Relaxed structures from a DFT study of B2 adsorbed on Al/Ni-terminated NiAl(110)

They can include metastable forms and reference structures, such as a clean host or a free molecule. Learned potentials proposed many of the starting structures, and made any amorphous part.

A slab (Al32B2Ni32), relaxed in rev-vdW-DF2 with the first 32 atoms held:
66
Lattice="9.9787 0 0 -3.3262 9.408 0 0 0 20" pbc="T T F"
Ni 0 0 6
Al 2.495 0 6
Ni 4.989 0 6
Al 7.484 0 6
Al -0.832 2.352 6
Ni 1.663 2.352 6
Al 4.158 2.352 6
Ni 6.652 2.352 6
Ni -1.663 4.704 6
Al 0.832 4.704 6
Ni 3.326 4.704 6
Al 5.821 4.704 6
Al -2.495 7.056 6
Ni 0 7.056 6
Al 2.495 7.056 6
Ni 4.989 7.056 6
Al 0.832 1.176 8.037
Ni 3.326 1.176 8.037
Al 5.821 1.176 8.037
Ni 8.316 1.176 8.037
Ni 0 3.528 8.037
Al 2.495 3.528 8.037
Ni 4.989 3.528 8.037
Al 7.484 3.528 8.037
Al -0.832 5.88 8.037
Ni 1.663 5.88 8.037
Al 4.158 5.88 8.037
Ni 6.653 5.88 8.037
Ni -1.663 8.232 8.037
Al 0.832 8.232 8.037
Ni 3.326 8.232 8.037
Al 5.821 8.232 8.037
Al 2.541 0.02 10.045
Al 4.167 2.319 10.021
Ni 6.68 2.311 10.031
Al -0.807 2.385 10.031
Ni 1.676 2.38 10
Al 5.77 4.629 9.973
Al 0.803 4.719 10.024
Ni 3.281 4.679 10.026
Ni 1.733 9.371 10.044
Ni 0.048 0.027 10.087
Ni 8.28 4.737 10.07
Al 2.534 7.044 10.126
Ni 5.04 7.024 10.109
Al -2.479 7.094 10.137
Ni 0.008 7.066 10.077
Al 4.226 9.384 10.071
Ni 8.334 1.313 11.949
Ni 3.425 1.197 11.983
Ni 4.957 3.403 11.954
Ni -0.025 3.636 11.981
Ni 6.46 5.497 11.97
Ni 1.521 5.821 11.991
Al 0.915 1.376 12.138
Ni 3.665 8.205 12.086
Ni -1.492 8.527 12.124
Al 5.886 1.118 12.175
Al 2.475 3.501 12.202
Al 7.493 3.454 12.217
Al 3.956 5.664 12.23
Al -0.975 5.976 12.211
Al 0.963 8.233 12.178
B 5.419 7.157 12.28
B 7.088 7.258 12.483
Al 5.972 9 13.062

A slab (Al32B2Ni32), relaxed in rev-vdW-DF2 with the first 32 atoms held:
66
Lattice="9.9787 0 0 -3.3262 9.408 0 0 0 20" pbc="T T F"
Ni 0 0 6
Al 2.495 0 6
Ni 4.989 0 6
Al 7.484 0 6
Al -0.832 2.352 6
Ni 1.663 2.352 6
Al 4.158 2.352 6
Ni 6.652 2.352 6
Ni -1.663 4.704 6
Al 0.832 4.704 6
Ni 3.326 4.704 6
Al 5.821 4.704 6
Al -2.495 7.056 6
Ni 0 7.056 6
Al 2.495 7.056 6
Ni 4.989 7.056 6
Al 0.832 1.176 8.037
Ni 3.326 1.176 8.037
Al 5.821 1.176 8.037
Ni 8.316 1.176 8.037
Ni 0 3.528 8.037
Al 2.495 3.528 8.037
Ni 4.989 3.528 8.037
Al 7.484 3.528 8.037
Al -0.832 5.88 8.037
Ni 1.663 5.88 8.037
Al 4.158 5.88 8.037
Ni 6.653 5.88 8.037
Ni -1.663 8.232 8.037
Al 0.832 8.232 8.037
Ni 3.326 8.232 8.037
Al 5.821 8.232 8.037
Ni 0 0 10.034
Ni 4.989 0 10.041
Al 7.488 0.008 10.038
Al 9.14 2.345 10.038
Ni 1.671 2.363 10.044
Ni -1.663 4.704 10.041
Ni 4.982 7.045 10.044
Al -2.488 7.063 10.038
Al -0.836 9.399 10.038
Al 4.159 2.353 10.066
Ni 6.631 2.367 10.059
Al 0.832 4.706 10.066
Ni 3.326 4.704 10.094
Al 5.821 4.702 10.065
Ni 0.022 7.04 10.058
Al 2.493 7.055 10.066
Ni 3.308 1.111 11.957
Ni 8.317 1.175 11.973
Ni -0.055 3.489 11.957
Ni 6.708 5.919 11.956
Ni -1.665 8.233 11.974
Ni 3.344 8.297 11.957
Ni 5.065 3.475 12.066
Ni 1.588 5.933 12.065
Al 0.809 1.145 12.172
Al 5.83 1.161 12.166
Al 2.396 3.388 12.17
Al 7.502 3.524 12.165
Al -0.848 5.884 12.165
Al 4.257 6.021 12.17
Al 0.822 8.246 12.165
Al 5.843 8.263 12.172
B 3.971 4.248 13.42
B 2.681 5.161 13.419
